Computed properties of Ti3Pt2NiAl3 (P-62m)

This crystal was derived from Hf3Pt2NiAl3 (P-62m; itself a constructed crystal) by replacing Hf by Ti.

r2SCAN: meta-GGA DFT (our DFT code), gave the structure
HSE06: hybrid DFT (our DFT code), relaxed for itself
PBEsol: plane-wave DFT (our DFT code), relaxed for itself
PET-OMat-S: machine-learned potential, relaxed for itself

Computing times, on virtual CPUs of a shared AMD EPYC server
Method | k-points | One run
r2SCAN (our DFT code) | 5×5×9 | 41 s on 1 CPU
PBEsol (our DFT code) | 5×5×9 | 24 s on 1 CPU
r2SCAN (our DFT code, second run) | 5×5×9 | 23 s on 1 CPU
OFR2 (VASP) | 5×5×9 | not given
HSE06 (our DFT code) | 5×5×9 | 73 s on 4 CPUs
PET-OMat-S | n/a | under 1 s on 1 CPU
One run is the wall time to compute the 9-atom cell from scratch, at fixed geometry with those k-points, plus any analysis of its bands, orbitals and charges, which differs between methods.

A machine-learned potential finds that this structure, once disturbed, distorts and gains at least 8 meV per atom. r2SCAN: This metal's shear constants change too much with the k-mesh or smearing to give. The properties listed below are for a state with no moment on Ni. HSE06 tends to make a metal's bands too wide and its moments too large, so a GGA is often nearer to measurement. The density of states is a broadened average over interpolated bands, and can be 20% or more from the value at the Fermi level itself.

The crystal is hexagonal, P-62m (No. 189), with a = 6.994 Å, c = 3.206 Å. Its sites are Al 3g (0, 0.2571, 1/2); Ni 1a (0, 0, 0); Ti 3f (0, 0.6120, 0); Pt 2d (1/3, 2/3, 1/2).

Property | r2SCAN | HSE06 | PBEsol | PET-OMat-S
Formation energy (eV/atom) | −0.864 | −0.903 | −0.813 | −0.804
Volume per atom (Å³) | 15.09 | 14.99 | 14.87 | 15.34
Bulk modulus (GPa) | 168 | 172 | 164 | 146
Density of states within 0.4 eV of E_F (states/eV per atom) | 0.58 | 0.38 | 0.65 | n/a
Shear modulus (GPa) | n/a | 80 | n/a | 61
Debye temperature from elasticity (K) | n/a | 418 | n/a | 369

It has no band gap in r2SCAN, and the states at the Fermi level are mainly Ti d. It has none in HSE06 either.

At 0 K, HSE06 finds no imaginary vibration at the zone centre, though PET-OMat-S finds it unstable, with imaginary vibration in a supercell of 36 atoms (down to 60i cm⁻¹).